Relaxed structures: Pm-3m NdB6(111) on Fm-3m Al(111)

3 cells of NdB6(111) on 13 of Al(111), with [11-2] along [3-41]; the film is strained by +0.4% and +0.4% in the plane and −0.3% along its normal. The learned potential PET-MAD placed the film on the substrate, for up to three pairs of terminations. DFT then relaxed up to 6 Å on each side of the interface, with the rest of the substrate held and the rest of the film rigid, and the same atoms of each slab alone.

The interface (78 Al, 90 B and 15 Nd atoms), relaxed in r2SCAN+rVV10:
183
Lattice="-2.8127 9.7434 0 -7.0317 -7.3076 0 0 0 38.4" pbc="T T F"
Al -7.033 -4.069 7.238
Al -4.221 -4.069 7.238
Al -8.44 -1.633 7.238
Al -5.627 -1.633 7.238
Al -2.814 -1.633 7.238
Al -7.033 0.803 7.238
Al -4.221 0.803 7.238
Al -1.408 0.803 7.238
Al -8.44 3.239 7.238
Al -5.627 3.239 7.238
Al -2.814 3.239 7.238
Al -4.221 5.675 7.238
Al -2.814 8.111 7.238
Al -7.03 -5.688 9.556
Al -5.624 -3.252 9.556
Al -7.03 -0.816 9.556
Al -4.217 -0.816 9.556
Al -1.405 -0.816 9.556
Al -8.436 1.62 9.556
Al -5.624 1.62 9.556
Al -2.811 1.62 9.556
Al -7.03 4.056 9.556
Al -4.217 4.056 9.556
Al -1.405 4.056 9.556
Al -5.624 6.492 9.556
Al -2.811 6.492 9.556
Al -5.625 -4.872 11.853
Al -7.032 -2.436 11.853
Al -4.219 -2.436 11.853
Al -8.438 0 11.853
Al -5.625 0 11.853
Al -2.813 0 11.853
Al 0 0 11.853
Al -7.032 2.436 11.853
Al -4.219 2.436 11.853
Al -1.406 2.436 11.853
Al -5.625 4.872 11.853
Al -2.813 4.872 11.853
Al -4.219 7.308 11.853
Al -7.032 -4.06 14.149
Al -4.219 -4.06 14.149
Al -8.438 -1.624 14.149
Al -5.625 -1.624 14.149
Al -2.813 -1.624 14.149
Al -7.032 0.812 14.149
Al -4.219 0.812 14.149
Al -1.406 0.812 14.149
Al -8.438 3.248 14.149
Al -5.625 3.248 14.149
Al -2.813 3.248 14.149
Al -4.219 5.684 14.149
Al -2.813 8.12 14.149
Al -7.107 -5.695 16.423
Al -5.598 -3.294 16.411
Al -5.634 1.62 16.419
Al -1.391 4.126 16.415
Al -4.279 -0.86 16.473
Al -7.038 -0.805 16.464
Al -1.487 -0.828 16.486
Al -2.832 1.622 16.475
Al -8.462 1.689 16.473
Al -4.163 4.048 16.487
Al -7.031 4.063 16.472
Al -5.578 6.451 16.475
Al -2.807 6.58 16.475
Al -5.852 -5.055 18.741
Al -6.767 -2.508 18.735
Al -1.493 2.745 18.748
Al -4.11 -2.984 18.809
Al -3.198 -0.365 18.822
Al -5.846 0.069 18.755
Al -0.557 0.191 18.811
Al -8.598 0.535 18.838
Al -4.191 2.238 18.761
Al -6.897 2.595 18.758
Al -5.13 4.753 18.824
Al -2.402 5.281 18.813
Al -4.231 7.322 19.515
B -6.365 -6.358 20.676
B -5.367 -2.301 20.674
B -3.685 -1.788 20.665
B -4.921 -0.59 20.73
B -9.587 1.668 20.671
B -7.935 2.138 20.742
B -4.057 3.367 20.736
B -2.365 3.841 20.676
B -3.662 5.043 20.66
Nd -7.805 -0.848 21.413
Nd -2.401 1 21.422
Nd -6.708 4.765 21.421
B -6.776 -5.038 21.675
B -8.047 -3.773 21.676
B -6.315 -3.307 21.675
B -2.425 -2.158 21.716
B -6.635 1.855 21.749
B -4.956 2.393 21.748
B -3.961 6.325 21.712
B -3.508 8.063 21.715
B -5.325 0.669 21.751
B -7.76 -4.759 23.135
B -6.072 -4.3 23.138
B -7.308 -3.061 23.135
B -1.694 -1.434 23.134
B -4.952 6.595 23.133
B -3.248 7.068 23.134
B -6.321 0.892 23.192
B -4.656 1.422 23.196
B -5.942 2.605 23.192
Nd -4.708 -1.6 23.472
Nd -8.921 2.455 23.46
Nd -3.308 4.073 23.46
B -4.767 -4.618 24.119
B -7.692 -1.779 24.12
B -8.968 -0.563 24.105
B -7.275 -0.073 24.134
B -2.069 -0.136 24.107
B -3.339 1.084 24.133
B -1.654 1.578 24.12
B -6.31 3.912 24.134
B -5.888 5.622 24.106
B -4.059 -3.875 25.543
B -8.69 -1.536 25.543
B -3.054 0.092 25.546
B -8.279 0.175 25.544
B -1.37 0.593 25.544
B -5.598 4.66 25.547
B -7.009 -1.042 25.557
B -2.639 1.804 25.555
B -7.286 4.162 25.555
Nd -7.05 -4.041 25.986
Nd -5.643 1.642 25.986
Nd -4.237 7.326 25.986
B -7.09 -7.035 26.502
B -4.436 -2.58 26.502
B -5.684 -1.351 26.502
B -3.997 -0.886 26.502
B -8.655 1.48 26.502
B -3.03 3.103 26.502
B -8.216 3.174 26.502
B -4.278 4.332 26.502
B -2.591 4.798 26.502
B -6.39 -6.313 27.944
B -5.415 -2.333 27.944
B -3.723 -1.855 27.945
B -4.983 -0.629 27.944
B -9.634 1.727 27.944
B -7.942 2.205 27.945
B -4.009 3.351 27.944
B -2.317 3.829 27.945
B -3.577 5.054 27.944
Nd -7.985 -0.8 28.364
Nd -2.36 0.824 28.364
Nd -6.579 4.884 28.364
B -6.769 -5.003 28.918
B -8.024 -3.805 28.92
B -6.36 -3.318 28.918
B -2.398 -2.181 28.92
B -5.362 0.681 28.918
B -6.617 1.878 28.92
B -4.954 2.366 28.918
B -3.956 6.365 28.918
B -3.547 8.049 28.918
B -7.736 -4.76 30.4
B -6.084 -4.279 30.399
B -7.326 -3.092 30.404
B -1.7 -1.468 30.404
B -6.33 0.924 30.4
B -4.678 1.405 30.399
B -5.919 2.592 30.404
B -4.924 6.607 30.4
B -3.271 7.088 30.399
Nd -4.714 -1.611 30.723
Nd -8.934 2.449 30.723
Nd -3.308 4.073 30.723
B -4.67 -4.63 31.131
B -7.73 -1.689 31.133
B -8.889 -0.57 31.131
B -7.337 -0.128 31.136
B -2.104 -0.065 31.133
B -3.263 1.054 31.131
B -1.712 1.496 31.136
B -6.324 3.995 31.133
B -5.931 5.556 31.136

The strained slab of Pm-3m NdB6(111) alone (90 B and 15 Nd atoms), relaxed in r2SCAN+rVV10:
105
Lattice="-2.8127 9.7434 0 -7.0317 -7.3076 0 0 0 24" pbc="T T F"
B -6.367 -6.404 6.894
B -5.347 -2.295 6.894
B -3.793 -1.842 6.901
B -4.96 -0.72 6.894
B -9.566 1.765 6.894
B -8.012 2.218 6.901
B -3.941 3.389 6.894
B -2.387 3.842 6.901
B -3.554 4.963 6.894
Nd -7.972 -0.81 7.409
Nd -2.347 0.814 7.409
Nd -6.566 4.873 7.409
B -6.765 -5.023 7.671
B -8.023 -3.812 7.679
B -6.344 -3.33 7.671
B -2.397 -2.188 7.678
B -5.359 0.661 7.671
B -6.616 1.872 7.678
B -4.938 2.353 7.671
B -3.953 6.345 7.671
B -3.532 8.037 7.671
B -7.745 -4.787 9.132
B -6.057 -4.301 9.131
B -7.319 -3.079 9.132
B -1.693 -1.455 9.132
B -6.339 0.897 9.132
B -4.651 1.382 9.131
B -5.912 2.604 9.132
B -4.933 6.581 9.132
B -3.245 7.066 9.131
Nd -4.71 -1.616 9.647
Nd -8.93 2.444 9.647
Nd -3.304 4.068 9.647
B -4.751 -4.625 10.105
B -7.691 -1.789 10.105
B -8.97 -0.566 10.105
B -2.066 -0.165 10.105
B -7.271 -0.07 10.105
B -3.345 1.058 10.105
B -1.646 1.554 10.105
B -6.285 3.895 10.105
B -5.865 5.614 10.105
B -4.047 -3.893 11.532
B -8.68 -1.544 11.532
B -6.992 -1.046 11.532
B -3.054 0.08 11.532
B -8.266 0.167 11.532
B -1.367 0.578 11.532
B -2.641 1.791 11.532
B -7.273 4.14 11.532
B -5.586 4.638 11.532
Nd -7.04 -4.055 11.978
Nd -5.634 1.628 11.978
Nd -4.228 7.312 11.978
B -7.081 -7.049 12.494
B -4.427 -2.594 12.494
B -5.675 -1.365 12.494
B -3.988 -0.9 12.494
B -8.646 1.466 12.494
B -3.021 3.09 12.494
B -8.207 3.16 12.494
B -4.269 4.318 12.494
B -2.582 4.784 12.494
B -6.381 -6.327 13.936
B -5.406 -2.347 13.935
B -3.714 -1.869 13.937
B -4.974 -0.643 13.936
B -9.625 1.713 13.935
B -7.933 2.191 13.937
B -4 3.337 13.935
B -2.308 3.815 13.937
B -3.568 5.041 13.936
Nd -7.976 -0.814 14.356
Nd -2.351 0.81 14.356
Nd -6.57 4.87 14.356
B -6.76 -5.016 14.91
B -8.014 -3.819 14.912
B -6.351 -3.332 14.91
B -2.389 -2.195 14.912
B -5.353 0.667 14.91
B -6.608 1.865 14.912
B -4.945 2.352 14.91
B -3.947 6.351 14.91
B -3.538 8.036 14.91
B -7.727 -4.774 16.392
B -6.075 -4.293 16.391
B -7.317 -3.105 16.395
B -1.691 -1.482 16.395
B -6.321 0.91 16.392
B -4.669 1.391 16.391
B -5.91 2.578 16.395
B -4.915 6.594 16.392
B -3.262 7.075 16.391
Nd -4.705 -1.624 16.715
Nd -8.924 2.435 16.715
Nd -3.299 4.059 16.715
B -4.66 -4.644 17.123
B -7.721 -1.702 17.125
B -8.879 -0.584 17.123
B -7.328 -0.141 17.128
B -2.095 -0.078 17.125
B -3.254 1.04 17.123
B -1.703 1.483 17.128
B -6.314 3.981 17.125
B -5.922 5.542 17.128
